Relaxed structures: I-43m Pd16S7(110) on Fd-3m C(110)

1 cell of Pd16S7(110) on 6 of C(110), with [1-1-1] along [1-1-4]; the film is strained by −2.7% and −2.7% in the plane and +3.3% along its normal. The learned potential PET-MAD placed the film on the substrate, for up to three pairs of terminations. DFT then relaxed up to 6 Å on each side of the interface, with the rest of the substrate held and the rest of the film rigid, and the same atoms of each slab alone.

The interface (132 C, 12 H, 32 Pd and 14 S atoms), relaxed in r2SCAN+rVV10:
190
Lattice="2.5165 7.1176 0 -7.5494 0 0 0 0 40.32" pbc="T T F"
H -5.034 1.197 6.909
H -2.518 1.197 6.909
H -0.001 1.197 6.909
H -6.292 3.25 6.91
H -3.775 3.25 6.91
H -1.259 3.25 6.91
H -5.034 4.755 6.909
H -2.518 4.755 6.909
H -0.001 4.755 6.909
H -3.775 6.809 6.91
H -1.259 6.809 6.91
H 1.258 6.809 6.91
C -5.033 1.797 7.821
C -2.517 1.797 7.821
C 0 1.797 7.821
C -6.291 2.65 7.821
C -3.775 2.65 7.821
C -1.258 2.65 7.821
C -5.033 5.356 7.821
C -2.517 5.356 7.821
C 0 5.356 7.821
C -3.775 6.209 7.821
C -1.258 6.209 7.821
C 1.258 6.209 7.821
C -6.292 0.003 9.049
C -3.775 0.003 9.049
C -1.259 0.003 9.049
C -5.033 0.886 9.05
C -2.517 0.886 9.05
C 0 0.886 9.05
C -3.775 3.561 9.049
C -1.259 3.561 9.049
C 1.258 3.561 9.049
C -5.033 4.444 9.05
C -2.517 4.444 9.05
C 0 4.444 9.05
C -5.033 1.778 10.305
C -2.516 1.778 10.305
C 0 1.778 10.305
C -6.292 2.669 10.305
C -3.775 2.669 10.305
C -1.259 2.669 10.305
C -5.033 5.337 10.305
C -2.516 5.337 10.305
C 0 5.337 10.305
C -3.775 6.228 10.305
C -1.259 6.228 10.305
C 1.258 6.228 10.305
C -6.291 0 11.559
C -3.775 0 11.559
C -1.258 0 11.559
C -5.033 0.89 11.559
C -2.516 0.89 11.559
C 0 0.89 11.559
C -3.775 3.559 11.559
C -1.258 3.559 11.559
C 1.258 3.559 11.559
C -5.033 4.449 11.559
C -2.517 4.449 11.559
C 0 4.449 11.559
C -5.033 1.779 12.818
C -2.517 1.779 12.818
C 0 1.779 12.818
C -6.291 2.669 12.818
C -3.775 2.669 12.818
C -1.258 2.669 12.818
C -5.033 5.338 12.818
C -2.516 5.338 12.818
C 0 5.338 12.818
C -3.775 6.228 12.818
C -1.258 6.228 12.818
C 1.258 6.228 12.818
C -6.291 0 14.076
C -3.775 0 14.076
C -1.258 0 14.076
C -5.033 0.89 14.076
C -2.516 0.89 14.076
C 0 0.89 14.076
C -3.775 3.559 14.076
C -1.258 3.559 14.076
C 1.258 3.559 14.076
C -5.033 4.449 14.076
C -2.517 4.449 14.076
C 0 4.449 14.076
C -5.033 1.779 15.334
C -2.517 1.779 15.334
C 0 1.779 15.334
C -6.291 2.669 15.334
C -3.775 2.669 15.334
C -1.258 2.669 15.334
C -5.033 5.338 15.334
C -2.516 5.338 15.334
C 0 5.338 15.334
C -3.775 6.228 15.334
C -1.258 6.228 15.334
C 1.258 6.228 15.334
C -6.291 0 16.592
C -3.775 0 16.592
C -1.258 0 16.592
C -5.033 0.89 16.592
C -2.516 0.89 16.592
C 0 0.89 16.592
C -3.775 3.559 16.592
C -1.258 3.559 16.592
C 1.258 3.559 16.592
C -5.033 4.449 16.592
C -2.517 4.449 16.592
C 0 4.449 16.592
C -5.038 1.773 17.848
C -2.505 1.773 17.845
C -6.296 2.663 17.846
C -3.769 2.662 17.841
C -1.258 2.66 17.844
C -2.515 5.348 17.848
C -0.005 5.345 17.844
C -5.032 5.351 17.848
C -1.256 6.234 17.838
C -0.003 1.768 17.861
C -3.777 6.228 17.867
C 1.258 6.229 17.867
C -3.763 0.022 19.091
C -5.03 0.851 19.117
C -2.516 0.889 19.124
C -3.771 3.587 19.082
C -1.269 3.553 19.088
C 1.259 3.62 19.101
C -5.021 4.449 19.087
C -0.021 4.44 19.097
C -2.506 4.45 19.093
C -0.007 0.844 19.186
C -3.773 7.104 19.177
C 1.255 7.09 19.174
C -5.041 1.844 20.236
C -6.295 2.609 20.165
C -2.567 1.835 20.343
C 0.017 1.887 20.294
C -3.808 2.679 20.281
C -0.054 5.325 20.325
C -2.455 5.381 20.33
C -1.221 6.242 20.295
C -1.284 2.671 20.369
C -4.973 5.259 20.362
C -3.756 6.121 20.431
C 1.266 6.059 20.428
Pd -1.46 4.227 21.782
Pd -3.332 0.624 21.886
Pd -4.244 3.867 21.992
Pd -6.103 1.895 22.052
S 1.253 6.779 22.164
Pd -4.116 6.526 22.687
Pd 0.872 4.694 23.09
S -1.97 6.14 23.315
S 0.09 2.66 23.737
Pd -2.132 2.941 24.097
Pd -4.577 1.189 24.258
Pd -1.937 0.245 24.58
S -4.206 3.348 24.791
Pd -0.936 5.238 25.149
Pd -5.153 5.395 25.076
Pd -7.011 1.068 25.279
Pd -3.108 4.382 26.698
Pd -4.451 0.138 26.844
S -2.286 0.697 26.8
Pd -5.41 2.727 26.844
S 0.338 4.369 26.834
Pd -1.096 2.594 26.858
S -4.093 6.569 26.851
Pd -5.442 5.165 28.357
Pd -1.079 5.158 28.43
Pd -6.975 1.051 28.455
S -4.115 3.229 28.889
Pd -1.952 0.16 29.009
Pd -4.472 1.054 29.542
Pd -1.946 2.832 29.55
S 0.22 2.486 30.145
S -2.328 6.004 30.111
Pd 0.566 4.673 30.594
Pd -4.497 6.427 30.599
Pd -4.5 3.782 31.187
S 0.889 6.843 31.283
Pd -6.023 1.625 31.807
Pd -2.993 1.644 31.801
Pd -1.955 4.503 31.789
Pd -0.656 0.813 33.124
Pd -0.466 6.284 33.122
Pd 0.48 3.776 33.219
Pd -3.619 6.21 33.219
S -4.613 0.807 33.443
S -1.644 2.905 33.429
S -4.896 4.358 33.371

The strained slab of I-43m Pd16S7(110) alone (32 Pd and 14 S atoms), relaxed in r2SCAN+rVV10:
46
Lattice="2.5165 7.1176 0 -7.5494 0 0 0 0 25.6" pbc="T T F"
Pd -2.975 1.701 7.104
Pd -1.62 4.149 7.135
Pd -5.774 1.834 7.18
S 0.974 7.09 7.309
Pd -4.229 3.961 7.912
Pd 0.741 4.912 8
Pd -4.441 6.656 7.975
S -2.299 6.059 8.205
S 0.167 2.777 8.354
Pd -4.41 0.983 9.289
Pd -1.92 2.843 9.441
Pd -1.851 0.19 9.644
S -4.094 3.159 10.031
Pd -6.99 1.266 10.125
Pd -1.124 5.335 10.072
Pd -5.334 5.196 10.29
Pd -3.121 4.467 11.831
S 0.26 4.507 11.769
S -4.145 6.745 11.786
Pd -4.477 0.225 11.902
S -2.284 0.752 11.856
Pd -1.057 2.647 11.948
Pd -5.501 2.796 11.896
Pd -5.43 5.253 13.401
Pd -6.963 1.139 13.5
Pd -1.067 5.246 13.475
S -4.103 3.317 13.934
Pd -1.94 0.248 14.054
Pd -4.46 1.143 14.587
Pd -1.934 2.92 14.595
S 0.232 2.574 15.19
S -2.316 6.092 15.156
Pd 0.578 4.761 15.639
Pd -4.485 6.515 15.643
Pd -4.488 3.87 16.232
S 0.901 6.931 16.328
Pd -2.981 1.732 16.845
Pd -1.943 4.591 16.833
Pd -6.011 1.713 16.852
Pd -0.644 0.901 18.169
Pd -0.454 6.372 18.167
Pd 0.492 3.864 18.264
Pd -3.607 6.298 18.264
S -4.884 4.446 18.416
S -4.601 0.895 18.488
S -1.632 2.994 18.474

The interface (132 C, 12 H, 32 Pd and 14 S atoms), relaxed in r2SCAN+rVV10:
190
Lattice="2.5165 7.1176 0 -7.5494 0 0 0 0 40.32" pbc="T T F"
H -5.034 1.197 6.87
H -2.518 1.197 6.87
H -0.001 1.197 6.87
H -6.292 3.25 6.87
H -3.775 3.25 6.87
H -1.259 3.25 6.87
H -5.034 4.755 6.87
H -2.518 4.755 6.87
H -0.001 4.755 6.87
H -3.775 6.809 6.87
H -1.259 6.809 6.87
H 1.258 6.809 6.87
C -5.033 1.797 7.781
C -2.517 1.797 7.781
C 0 1.797 7.781
C -6.291 2.65 7.781
C -3.775 2.65 7.781
C -1.258 2.65 7.781
C -5.033 5.356 7.781
C -2.517 5.356 7.781
C 0 5.356 7.781
C -3.775 6.209 7.781
C -1.258 6.209 7.781
C 1.258 6.209 7.781
C -6.292 0.003 9.01
C -3.775 0.003 9.01
C -1.259 0.003 9.01
C -5.033 0.886 9.01
C -2.517 0.886 9.01
C 0 0.886 9.01
C -3.775 3.561 9.01
C -1.259 3.561 9.01
C 1.258 3.561 9.01
C -5.033 4.444 9.01
C -2.517 4.444 9.01
C 0 4.444 9.01
C -5.033 1.778 10.266
C -2.516 1.778 10.266
C 0 1.778 10.266
C -6.292 2.669 10.265
C -3.775 2.669 10.265
C -1.259 2.669 10.265
C -5.033 5.337 10.266
C -2.516 5.337 10.266
C 0 5.337 10.266
C -3.775 6.228 10.265
C -1.259 6.228 10.265
C 1.258 6.228 10.265
C -6.291 0 11.52
C -3.775 0 11.52
C -1.258 0 11.52
C -5.033 0.89 11.52
C -2.516 0.89 11.52
C 0 0.89 11.52
C -3.775 3.559 11.52
C -1.258 3.559 11.52
C 1.258 3.559 11.52
C -5.033 4.449 11.52
C -2.517 4.449 11.52
C 0 4.449 11.52
C -5.033 1.779 12.778
C -2.517 1.779 12.778
C 0 1.779 12.778
C -6.291 2.669 12.778
C -3.775 2.669 12.778
C -1.258 2.669 12.778
C -5.033 5.338 12.778
C -2.516 5.338 12.778
C 0 5.338 12.778
C -3.775 6.228 12.778
C -1.258 6.228 12.778
C 1.258 6.228 12.778
C -6.291 0 14.037
C -3.775 0 14.037
C -1.258 0 14.037
C -5.033 0.89 14.037
C -2.516 0.89 14.037
C 0 0.89 14.037
C -3.775 3.559 14.037
C -1.258 3.559 14.037
C 1.258 3.559 14.037
C -5.033 4.449 14.037
C -2.517 4.449 14.037
C 0 4.449 14.037
C -5.033 1.779 15.295
C -2.517 1.779 15.295
C 0 1.779 15.295
C -6.291 2.669 15.295
C -3.775 2.669 15.295
C -1.258 2.669 15.295
C -5.033 5.338 15.295
C -2.516 5.338 15.295
C 0 5.338 15.295
C -3.775 6.228 15.295
C -1.258 6.228 15.295
C 1.258 6.228 15.295
C -6.291 0 16.553
C -3.775 0 16.553
C -1.258 0 16.553
C -5.033 0.89 16.553
C -2.516 0.89 16.553
C 0 0.89 16.553
C -3.775 3.559 16.553
C -1.258 3.559 16.553
C 1.258 3.559 16.553
C -5.033 4.449 16.553
C -2.517 4.449 16.553
C 0 4.449 16.553
C -5.028 1.772 17.824
C -2.517 1.782 17.829
C -0.005 1.779 17.801
C -6.291 2.66 17.801
C -3.773 2.664 17.817
C -1.26 2.673 17.804
C -5.032 5.339 17.805
C -2.514 5.343 17.822
C 0 5.344 17.804
C -3.769 6.231 17.809
C -1.253 6.234 17.825
C 1.253 6.229 17.802
C -0.012 0.873 19.041
C 1.244 3.553 19.045
C -6.294 0.012 19.077
C -3.764 0.023 19.131
C -1.253 0.001 19.067
C -5.044 0.891 19.125
C -2.518 0.889 19.111
C -3.779 3.56 19.079
C -1.26 3.585 19.089
C -5.027 4.414 19.054
C 0.017 4.443 19.056
C -2.526 4.453 19.087
C -1.27 2.611 20.214
C -4.979 5.337 20.249
C -0.054 1.779 20.265
C -6.368 2.639 20.272
C -3.844 2.676 20.327
C -2.491 5.404 20.325
C 0.069 5.368 20.266
C -3.794 6.227 20.3
C -1.2 6.162 20.314
C 1.336 6.165 20.259
C -5.074 1.844 20.355
C -2.54 1.878 20.391
Pd -0.209 0.185 21.747
S 0.787 3.738 21.797
Pd -4.552 4.131 21.996
S -2.324 4.503 21.959
S -2.295 1.146 22.101
Pd -5.353 1.225 22.319
Pd -1.087 6.467 22.356
Pd -0.028 2.389 23.552
Pd 1.061 5.385 23.626
Pd -3.321 2.383 23.744
S -6.409 0.486 24.282
Pd -1.58 4.521 24.373
Pd -4.127 5.411 24.85
Pd -4.189 0.077 24.926
S 0.492 6.79 25.347
S -4.515 3.284 25.416
Pd -1.609 1.85 25.882
Pd 0.862 3.641 25.935
Pd -6.65 0.976 26.502
S -1.304 4.019 26.605
Pd -4.098 1.809 27.082
Pd 1.742 5.997 27.06
Pd -2.643 5.924 27.151
Pd -5.772 3.339 28.648
Pd -1.643 0.929 28.661
S -6.996 1.446 28.686
Pd -2.68 3.455 28.695
Pd -0.265 5.154 28.671
S -3.82 0.28 28.78
S -4.455 5.192 28.76
Pd -2.583 5.849 30.258
Pd -4.141 1.91 30.446
Pd 1.676 6.03 30.434
S -1.216 3.957 30.511
Pd -6.575 0.851 30.867
Pd -1.545 1.815 31.227
Pd 0.915 3.546 31.218
S -4.57 3.288 32.273
S 0.515 6.895 32.26
Pd -4.199 0.057 32.538
Pd -4.128 5.458 32.547
Pd -1.606 4.467 32.702
S -6.351 0.526 33.185
Pd -2.96 2.25 33.438
Pd 0.932 5.029 33.426
Pd -0.088 2.374 33.471

The strained slab of I-43m Pd16S7(110) alone (32 Pd and 14 S atoms), relaxed in r2SCAN+rVV10:
46
Lattice="2.5165 7.1176 0 -7.5494 0 0 0 0 25.6" pbc="T T F"
S -1.77 1.627 7.071
S 1.159 3.693 7.07
S -2.163 5.286 7.109
Pd -4.289 4.58 7.294
Pd -0.791 7.057 7.291
Pd -0.165 0.017 7.423
Pd -5.408 1.644 7.43
Pd -3.175 2.435 8.726
Pd -0.176 2.483 8.725
Pd 0.862 5.292 8.718
S -6.378 0.561 9.26
Pd -1.71 4.648 9.291
Pd -4.198 0.13 9.914
Pd -4.177 5.475 9.916
S -4.461 3.288 10.424
S 0.48 6.806 10.398
Pd -1.66 1.858 10.978
Pd 0.917 3.686 10.982
Pd -6.685 1.029 11.5
S -1.29 4.067 11.539
Pd -4.112 1.834 12.118
Pd 1.728 6.021 12.096
Pd -2.657 5.949 12.187
Pd -1.657 0.953 13.696
S -7.01 1.471 13.721
Pd -5.787 3.364 13.684
Pd -2.694 3.479 13.73
Pd -0.279 5.179 13.706
S -3.834 0.305 13.816
S -4.469 5.217 13.796
Pd -2.597 5.874 15.293
Pd -4.155 1.934 15.481
S -1.23 3.981 15.546
Pd 1.661 6.055 15.47
Pd -6.59 0.875 15.902
Pd -1.559 1.839 16.262
Pd 0.901 3.571 16.253
S -4.584 3.312 17.309
S 0.501 6.919 17.296
Pd -4.213 0.082 17.573
Pd -4.142 5.483 17.582
Pd -1.62 4.492 17.738
S -6.365 0.551 18.22
Pd -2.974 2.274 18.474
Pd -0.102 2.399 18.506
Pd 0.918 5.053 18.462
